Relaxed structures: P63mc CdS(11-20) on P-1 Ca2V2O7(101)

1 cell of CdS(11-20) on 1 of Ca2V2O7(101), with [0001] along [010]; the film is strained by +3.8% and −1.1% in the plane and −1.5% along its normal. The learned potential PET-MAD placed the film on the substrate, for up to three pairs of terminations. DFT then relaxed up to 6 Å on each side of the interface, with the rest of the substrate held and the rest of the film rigid, and the same atoms of each slab alone.

The interface (16 Ca, 18 Cd, 56 O, 18 S and 16 V atoms), relaxed in r2SCAN+rVV10:
124
Lattice="6.9153 0 0 -0.3245 7.2178 0 0 0 56" pbc="T T F"
O 3.728 1.116 7.073
Ca 5.85 1.218 7.838
O 1.129 1.813 8.095
V 2.56 0.858 8.245
O 1.918 6.483 8.496
O 5.548 6.729 9.199
O 5.535 2.959 9.269
O 3.378 1.235 9.86
Ca 0.791 3.172 10.079
O 3.06 3.957 10.122
V 4.203 2.744 10.302
V 6.239 6.677 10.715
Ca 2.722 6.163 10.802
O 0.404 5.375 10.855
O 0.493 0.954 11.091
O 4.929 6.436 11.819
O 4.763 2.652 11.886
O 0.947 3.08 12.383
O 2.596 0.37 12.59
V 1.275 1.339 12.939
O 2.957 4.828 12.9
Ca 5.305 4.503 13.171
Ca 4.665 0.888 13.509
V 1.782 4.042 13.746
O 0.077 0.565 13.778
O 0.448 5.014 14.072
O 2.114 2.294 14.296
O 5.176 2.798 14.826
O 4.694 6.179 14.912
O 2.569 4.405 15.574
Ca -0.027 6.465 15.794
O 2.287 7.167 15.847
V 3.383 5.882 16.005
V 5.782 2.761 16.418
O -0.038 1.477 16.576
Ca 2.276 2.178 16.628
O 6.596 4.239 16.849
O 4.471 2.465 17.51
O 3.988 5.846 17.597
O 0.135 6.349 18.127
O 1.801 3.63 18.351
O 2.496 0.86 18.645
V 0.468 4.602 18.677
Ca 4.824 0.537 18.914
Ca 3.86 4.141 19.252
V 1.3 0.076 19.488
O 6.187 3.818 19.52
O -0.033 1.048 19.814
O 1.308 5.546 20.039
O 4.371 6.051 20.569
O 4.213 2.213 20.655
O 2.087 0.44 21.316
Ca 6.407 2.5 21.537
O 1.806 3.201 21.589
V 2.901 1.917 21.747
V 4.976 6.014 22.161
O 6.072 4.729 22.319
Ca 1.47 5.431 22.371
O 6.114 0.273 22.591
O 3.507 1.88 23.339
O 3.665 5.717 23.253
O 6.569 2.384 23.869
O 0.995 6.882 24.094
V -0.014 0.637 24.419
O 1.691 4.113 24.387
Ca 4.018 3.79 24.656
Ca 3.38 0.136 24.966
V 0.493 3.338 25.225
O 5.4 7.071 25.269
O 6.078 4.303 25.566
O 0.819 1.596 25.78
O 3.899 2.008 26.299
O 3.448 5.435 26.328
O 1.274 3.707 27.064
Ca 5.647 5.752 27.311
O 1.077 6.52 27.298
V 2.139 5.195 27.439
V 4.473 1.934 27.881
O 5.625 0.722 28.054
Ca 1.004 1.479 28.073
O 5.307 3.462 28.302
O 3.16 1.744 28.94
O 2.836 5.106 28.946
O 6.58 5.41 29.589
V 6.142 3.862 29.872
O 0.58 2.824 30.028
Ca 2.746 3.484 30.439
O 4.967 3.776 31.117
S 5.753 0.439 32.266
S 2.125 5.158 32.572
Cd 4.662 5.351 32.735
Cd 1.146 0.002 32.879
Cd 4.935 1.512 34.382
S 2.342 1.561 34.463
Cd 1.308 3.888 34.586
S 5.676 3.947 34.589
S 5.854 0.382 36.521
Cd 1.503 0.343 36.567
S 2.184 5.212 36.583
Cd 4.742 5.18 36.596
Cd 4.917 1.541 38.601
S 2.359 1.592 38.602
Cd 1.352 3.941 38.603
S 5.709 3.962 38.602
Cd 1.514 0.332 40.646
S 5.872 0.353 40.645
S 2.197 5.201 40.646
Cd 4.755 5.15 40.645
Cd 4.917 1.541 42.688
S 2.359 1.592 42.689
Cd 1.352 3.941 42.689
S 5.709 3.962 42.688
Cd 1.493 0.312 44.688
S 5.843 0.368 44.747
Cd 4.724 5.166 44.679
S 2.16 5.179 44.757
S 2.328 1.554 46.756
Cd 4.912 1.568 46.841
Cd 1.326 3.901 46.842
S 5.654 4.002 46.755
Cd 4.384 5.544 48.302
Cd 0.877 7.141 48.315
S 5.797 0.444 48.904
S 2.065 5.079 48.931

The strained slab of P63mc CdS(11-20) alone (18 Cd and 18 S atoms), relaxed in r2SCAN+rVV10:
36
Lattice="6.9153 0 0 -0.3245 7.2178 0 0 0 30.24" pbc="T T F"
S 2.06 5.082 6.837
S 5.792 0.449 6.861
Cd 4.379 5.55 7.463
Cd 0.872 7.143 7.451
Cd 4.905 1.573 8.923
Cd 1.318 3.905 8.924
S 2.321 1.559 9.01
S 5.646 4.006 9.01
S 5.834 0.372 11.018
S 2.152 5.183 11.009
Cd 1.485 0.317 11.076
Cd 4.715 5.17 11.083
Cd 4.909 1.545 13.074
S 2.35 1.596 13.075
Cd 1.343 3.945 13.075
S 5.701 3.966 13.074
Cd 1.506 0.336 15.118
S 5.863 0.357 15.118
S 2.188 5.205 15.118
Cd 4.747 5.154 15.117
Cd 4.909 1.545 17.16
S 2.35 1.596 17.161
Cd 1.343 3.945 17.162
S 5.701 3.966 17.161
Cd 1.485 0.317 19.16
S 5.834 0.372 19.219
S 2.152 5.183 19.229
Cd 4.715 5.17 19.152
S 2.32 1.559 21.228
S 5.646 4.006 21.228
Cd 4.904 1.572 21.313
Cd 1.317 3.905 21.314
Cd 4.375 5.548 22.775
Cd 0.869 7.145 22.788
S 5.788 0.449 23.377
S 2.057 5.083 23.403
